Relaxed structures from a DFT study of one In atom on free-standing graphene with a single C vacancy, at 6% biaxial tension

They can include metastable forms and reference structures, such as a clean host or a free molecule. Learned potentials proposed many of the starting structures, and made any amorphous part.

A slab (C71In, net moment 1 μB), relaxed in r2SCAN+rVV10:
72
Lattice="15.6122 0 0 -7.8061 13.5206 0 0 0 14" pbc="T T F"
C -2.612 6.038 6.439
C 2.61 6.039 6.439
C -0.001 6.051 6.435
C -3.902 6.761 6.443
C -1.304 6.783 6.433
C 1.301 6.783 6.433
C 3.899 6.762 6.442
C -3.883 8.24 6.439
C 3.881 8.241 6.438
C -1.296 8.266 6.43
C 1.293 8.266 6.43
C -2.585 9.001 6.432
C -0.002 9.014 6.429
C 2.581 9.001 6.432
C -2.568 10.496 6.435
C -0.002 10.509 6.43
C 2.564 10.496 6.435
C -1.282 11.258 6.432
C 1.279 11.258 6.432
C -1.273 12.763 6.439
C 1.27 12.763 6.439
C -0.002 13.519 6.443
C 5.23 1.5 6.47
C 7.805 1.501 6.451
C 10.38 1.5 6.47
C 3.912 2.26 6.505
C 6.51 2.255 6.458
C 9.1 2.254 6.459
C 11.698 2.259 6.506
C 3.913 3.781 6.47
C 6.508 3.759 6.46
C 9.102 3.758 6.46
C 11.697 3.78 6.471
C -1.335 3.861 6.47
C 1.333 3.861 6.469
C 5.206 4.513 6.458
C 7.805 4.508 6.459
C 10.403 4.512 6.459
C -2.627 4.563 6.451
C -0.001 4.582 6.457
C 2.625 4.564 6.451
C 5.201 6.01 6.45
C 7.805 6.005 6.46
C 10.408 6.01 6.451
C 6.501 6.755 6.458
C 9.109 6.755 6.458
C 6.488 8.241 6.47
C 9.122 8.24 6.47
C -5.168 8.964 6.45
C 5.165 8.964 6.45
C 7.805 9.002 6.505
C -5.131 10.435 6.468
C 5.128 10.435 6.469
C -3.839 11.23 6.455
C 3.836 11.23 6.456
C -3.797 12.746 6.468
C 3.794 12.745 6.47
C -2.542 13.514 6.451
C 2.539 13.513 6.451
C 2.644 1.528 6.594
C 12.966 1.527 6.595
C -1.319 2.407 6.602
C 1.318 2.408 6.601
C 7.805 10.466 6.592
C -6.382 11.175 6.597
C 6.378 11.175 6.599
C -5.063 13.46 6.598
C 5.06 13.458 6.601
C 0 1.866 6.778
C -6.192 12.588 6.771
C 6.189 12.587 6.775
In -7.807 13.519 7.571

A slab (C71In, net moment 1 μB), relaxed in r2SCAN+rVV10:
72
Lattice="15.6122 0 0 -7.8061 13.5206 0 0 0 14" pbc="T T F"
C 7.805 -0.001 6.111
C 2.625 1.516 6.125
C 5.218 1.501 6.114
C 7.805 1.501 6.112
C 10.392 1.501 6.113
C 12.985 1.516 6.124
C -1.314 2.326 6.126
C 1.311 2.327 6.126
C 3.905 2.256 6.118
C 6.506 2.254 6.113
C 9.103 2.254 6.113
C 11.704 2.256 6.117
C -1.319 3.815 6.113
C 1.317 3.815 6.114
C 3.908 3.77 6.114
C 6.506 3.757 6.113
C 9.103 3.757 6.113
C 11.702 3.77 6.114
C -2.616 4.538 6.111
C -0.001 4.546 6.113
C 2.614 4.538 6.111
C 5.204 4.51 6.113
C 7.805 4.507 6.113
C 10.405 4.51 6.113
C -2.607 6.025 6.111
C -0.001 6.033 6.111
C 2.605 6.025 6.11
C 5.202 6.01 6.112
C 7.805 6.006 6.113
C 10.408 6.01 6.112
C -3.903 6.761 6.111
C -1.303 6.773 6.111
C 1.3 6.773 6.111
C 3.9 6.761 6.111
C 6.502 6.758 6.113
C 9.107 6.758 6.113
C -3.893 8.251 6.111
C -1.298 8.265 6.111
C 1.296 8.265 6.111
C 3.89 8.251 6.11
C 6.495 8.25 6.114
C 9.115 8.25 6.114
C -5.185 8.987 6.111
C -2.593 9.007 6.111
C -0.001 9.014 6.111
C 2.59 9.007 6.11
C 5.182 8.987 6.111
C 7.805 9.01 6.118
C -5.163 10.472 6.114
C -2.583 10.504 6.111
C -0.001 10.512 6.111
C 2.581 10.504 6.111
C 5.161 10.471 6.114
C 7.805 10.488 6.126
C -6.449 11.221 6.128
C -3.87 11.248 6.113
C 3.868 11.247 6.113
C 6.446 11.221 6.128
C -1.291 11.261 6.111
C 1.289 11.261 6.11
C -3.845 12.755 6.113
C -1.286 12.765 6.11
C 1.284 12.765 6.11
C 3.842 12.755 6.113
C -5.137 13.494 6.126
C -2.57 13.517 6.111
C 2.567 13.517 6.111
C 5.134 13.494 6.126
C -0.001 1.736 6.175
C -6.306 12.654 6.176
C 6.302 12.653 6.176
In -0.001 0.001 7.89
